Relaxed point defects in La3PtSn (Pnma)

Each is one defect in a periodic cell, named by the atoms that it adds and removes. Nearby atoms may have rearranged, and its site needn't be the most stable one. Unless it was free, the lattice is the bulk crystal's, which may come from another functional.

One Sn vacancy (La36Pt12Sn11, net moment 8.3 μB), relaxed in r2SCAN+rVV10:
59
Lattice="0 0 11.3903 12.2802 0 11.3903 0 13.4963 22.7806" pbc="T T T"
La 0.559 1.125 3.923
Pt 6.081 1.125 7.746
La 2.735 1.125 7.954
Pt 0.05 1.125 9.364
La 1.404 3.36 10.832
La 6.784 1.125 13.199
Pt 0.038 3.362 13.376
Pt 0.015 7.873 13.387
La 3.381 3.334 13.789
La 9.542 3.368 14.719
Pt 6.156 3.366 15.068
La 0.577 5.639 15.317
La 4.731 1.125 16.534
La 4.752 5.617 16.562
Sn 2.25 3.386 17.014
Sn 10.027 1.125 17.13
Sn 2.265 7.873 17.061
La 7.536 3.362 17.624
La 11.708 3.377 18.843
Pt 6.096 5.591 19.135
La 2.776 5.603 19.46
La 8.873 1.125 20.403
La 8.87 5.621 20.405
Pt 0.008 5.59 20.781
Pt 0.008 10.155 20.781
La 5.558 3.345 21.025
La 5.553 7.873 21.052
La 1.394 7.873 22.237
La 1.404 12.386 22.222
Sn 8.379 3.369 22.807
Sn 3.867 5.584 22.778
Sn 8.404 7.873 22.814
Sn 3.867 10.161 22.778
La 10.873 1.125 23.284
La 10.883 5.603 23.314
La 6.719 5.619 24.547
La 6.719 10.126 24.547
Pt 0.038 12.384 24.766
La 3.391 7.873 25.161
La 3.381 12.412 25.179
La 9.529 7.873 26.106
Pt 6.159 7.873 26.476
La 0.577 10.106 26.708
La 4.752 10.129 27.952
Sn 2.25 12.359 28.404
Sn 10.02 5.625 28.515
Sn 10.02 10.121 28.515
La 7.53 7.873 29.025
La 7.536 12.384 29.014
La 11.707 7.873 30.249
Pt 6.096 10.155 30.525
La 2.776 10.143 30.85
La 8.87 10.124 31.796
La 5.558 12.401 32.415
Sn 8.379 12.377 34.198
La 10.883 10.143 34.704
La 9.542 12.378 37.5
Pt 6.156 12.38 37.849
La 11.708 12.369 41.624
